Relaxed point defects in ScGeAl2 (I4/mmm)

Each is one defect in a periodic cell, named by the atoms that it adds and removes. Nearby atoms may have rearranged, and its site needn't be the most stable one. Unless it was free, the lattice is the bulk crystal's, which may come from another functional.

One Sc vacancy (Al24Ge12Sc11), relaxed in r2SCAN:
47
Lattice="5.816 5.816 4.6101 3.8773 -3.8773 9.2201 0 0 -18.4402" pbc="T T T"
Ge 0 0 -14.175
Sc 1.932 1.932 -13.859
Ge 3.971 3.971 -13.824
Al 5.808 3.843 -11.615
Al 1.923 -0.007 -11.528
Al 3.863 1.925 -11.54
Ge 2.028 -2.028 -9.22
Sc 0 0 -9.22
Sc 3.879 0.019 -9.22
Ge 1.926 1.926 -9.223
Ge 5.824 1.945 -9.225
Sc 3.881 3.881 -9.247
Al 3.872 -1.914 -7.012
Al 1.935 0.004 -6.913
Al 5.823 -0.007 -6.915
Al 3.882 1.934 -6.915
Al 5.812 3.881 -6.917
Al 7.73 1.944 -6.818
Sc 1.939 -1.939 -4.61
Ge 3.871 -0.009 -4.605
Sc 1.935 1.935 -4.583
Sc 5.797 1.937 -4.61
Ge 3.89 3.89 -4.607
Ge 0 0 -4.265
Al 7.721 1.931 -2.395
Al 3.871 -1.955 -2.308
Al 5.803 -0.015 -2.32
Al 3.891 1.953 -2.29
Al 5.823 3.893 -2.302
Al 1.973 0.008 -2.215
Ge 1.849 -1.849 0
Sc 3.897 0.002 0
Ge 1.845 1.845 -0.006
Ge 5.822 1.947 -0.005
Sc 3.884 3.884 0.029
Al 1.963 -0.006 2.208
Al 3.881 -1.942 2.307
Al 5.811 0.005 2.305
Al 3.87 1.946 2.305
Al 7.758 1.935 2.303
Al 5.822 3.853 2.402
Sc 1.939 -1.939 4.61
Ge 3.869 -0.006 4.615
Sc 5.814 1.919 4.61
Al 5.83 0.013 6.93
Al 7.771 1.945 6.918
Al 3.885 -1.905 7.005

One Al vacancy (Al23Ge12Sc12), relaxed in r2SCAN:
47
Lattice="5.816 5.816 4.6101 3.8773 -3.8773 9.2201 0 0 -18.4402" pbc="T T T"
Al 5.812 3.873 -11.552
Al 1.922 -0.016 -11.53
Al 3.886 1.946 -11.517
Sc 3.881 -3.858 -9.208
Sc 3.868 -0.022 -9.214
Ge 5.807 1.922 -9.191
Sc 3.877 3.869 -9.226
Sc 7.742 3.869 -9.215
Al 1.942 -0.003 -6.915
Al 5.806 0.003 -6.919
Al 3.868 1.934 -6.941
Al 7.748 1.937 -6.89
Al 5.818 3.872 -6.911
Ge 3.878 0.001 -4.913
Sc 1.961 -1.929 -4.617
Sc 5.796 -1.943 -4.622
Ge 7.753 0.002 -4.61
Sc 1.946 1.944 -4.6
Sc 5.806 1.948 -4.61
Sc 5.81 5.809 -4.62
Ge 7.753 3.877 -4.307
Al 3.882 -1.933 -2.32
Al 1.954 0.017 -2.301
Al 5.818 0.007 -2.33
Al 3.883 1.936 -2.309
Al 7.751 1.949 -2.301
Al 5.82 3.887 -2.279
Ge 9.69 1.941 -0.345
Ge 1.948 -1.927 -0.038
Ge 5.808 -1.944 -0.042
Sc 3.886 0.012 -0.005
Ge 5.833 1.948 -0.029
Sc 3.886 3.877 0.005
Al 3.882 -1.943 2.305
Al 1.951 -0.012 2.305
Al 5.818 0 2.305
Al 3.882 1.943 2.332
Al 7.768 1.941 2.276
Al 5.809 3.868 2.297
Ge 3.866 -0.009 4.648
Ge 7.748 0.007 4.61
Sc 5.816 1.939 4.61
Ge 3.883 -3.869 4.653
Al 3.872 -1.944 6.93
Al 5.814 -0.014 6.944
Al 7.755 1.936 6.915
Ge 5.813 -1.935 9.565

One Ge vacancy (Al24Ge11Sc12), relaxed in r2SCAN:
47
Lattice="5.816 5.816 4.6101 3.8773 -3.8773 9.2201 0 0 -18.4402" pbc="T T T"
Sc 1.939 1.939 -13.829
Ge 3.88 3.88 -13.825
Al 1.939 -0.002 -11.522
Al 3.883 1.933 -11.525
Al 5.818 3.877 -11.528
Ge 1.939 -1.939 -9.22
Sc 3.891 0.013 -9.22
Ge 1.936 1.936 -9.225
Ge 5.82 1.995 -9.218
Sc 3.877 3.877 -9.221
Al 3.874 -1.939 -6.916
Al 1.937 0.008 -6.923
Al 5.816 0.004 -6.912
Al 3.877 1.935 -6.918
Al 7.757 1.931 -6.907
Al 5.819 3.878 -6.914
Sc 1.934 -1.934 -4.61
Ge 3.874 -0.057 -4.612
Ge 0 0 -4.61
Sc 1.929 1.929 -4.611
Sc 5.802 1.926 -4.61
Ge 3.873 3.873 -4.615
Sc 5.811 5.811 -4.605
Al 3.875 -1.939 -2.302
Al 1.937 0.009 -2.297
Al 5.811 0.005 -2.305
Al 3.877 1.939 -2.305
Al 7.755 1.941 -2.308
Al 5.807 3.879 -2.313
Ge 1.939 -1.939 0
Sc 0.005 0.005 -0.005
Sc 3.89 0.014 0
Ge 1.943 1.943 0.005
Ge 5.873 1.942 0.002
Sc 3.887 3.887 0.001
Al 3.885 -1.941 2.297
Al 1.938 -0.003 2.304
Al 5.812 -0.001 2.302
Al 3.881 1.939 2.308
Al 7.755 1.942 2.306
Al 5.808 3.879 2.313
Sc 1.944 -1.944 4.61
Ge 3.821 -0.004 4.608
Sc 5.803 1.925 4.61
Al 3.886 -1.941 6.923
Al 5.817 -0.001 6.915
Al 7.757 1.93 6.907
